Relaxed crystal structures

Li5PSe4Cl2 (Amm2), relaxed in r2SCAN:
{"group": "Amm2", "cell": {"a": 7.44, "b": 10.908, "c": 6.126}, "sites": [["Li", "2a", 0, 0, 0], ["Li", "8f", 0.2413, 0.1984, 0.4646], ["P", "2b", 0.5, 0, 0.9181], ["Se", "4c", 0.2548, 0, 0.7126], ["Se", "4e", 0.5, 0.1642, 0.132], ["Cl", "4d", 0, 0.1778, 0.2089]]}

Zn2PCl (Pna21), relaxed in r2SCAN:
{"group": "Pna2_1", "cell": {"a": 6.994, "b": 7.775, "c": 6.466}, "sites": [["Zn", "4a", 0.0491, 0.0956, 0.362], ["Zn", "4a", 0.0827, 0.6505, 0.4236], ["P", "4a", 0.1057, 0.1251, 0.0187], ["Cl", "4a", 0.0843, 0.626, 0.0218]]}

Be2PI (Pna21), relaxed in r2SCAN:
{"group": "Pna2_1", "cell": {"a": 6.591, "b": 7.729, "c": 6.283}, "sites": [["Be", "4a", 0.0511, 0.0865, 0.362], ["Be", "4a", 0.1224, 0.6747, 0.4364], ["P", "4a", 0.0759, 0.1247, 0.0285], ["I", "4a", 0.0882, 0.6263, 0.0307]]}

MgZnPI (Pna21), relaxed in r2SCAN:
{"group": "Pna2_1", "cell": {"a": 7.746, "b": 8.901, "c": 6.885}, "sites": [["Zn", "4a", 0.0107, 0.0199, 0.35], ["Mg", "4a", 0.0926, 0.6399, 0.5035], ["P", "4a", 0.091, 0.1353, 0.0776], ["I", "4a", 0.0904, 0.6261, 0.0846]]}

Zn2PBr (Pna21), relaxed in r2SCAN:
{"group": "Pna2_1", "cell": {"a": 7.046, "b": 8.034, "c": 6.646}, "sites": [["Zn", "4a", 0.0511, 0.0873, 0.362], ["Zn", "4a", 0.0931, 0.6584, 0.4405], ["P", "4a", 0.0969, 0.1241, 0.0263], ["Br", "4a", 0.0882, 0.6255, 0.0288]]}
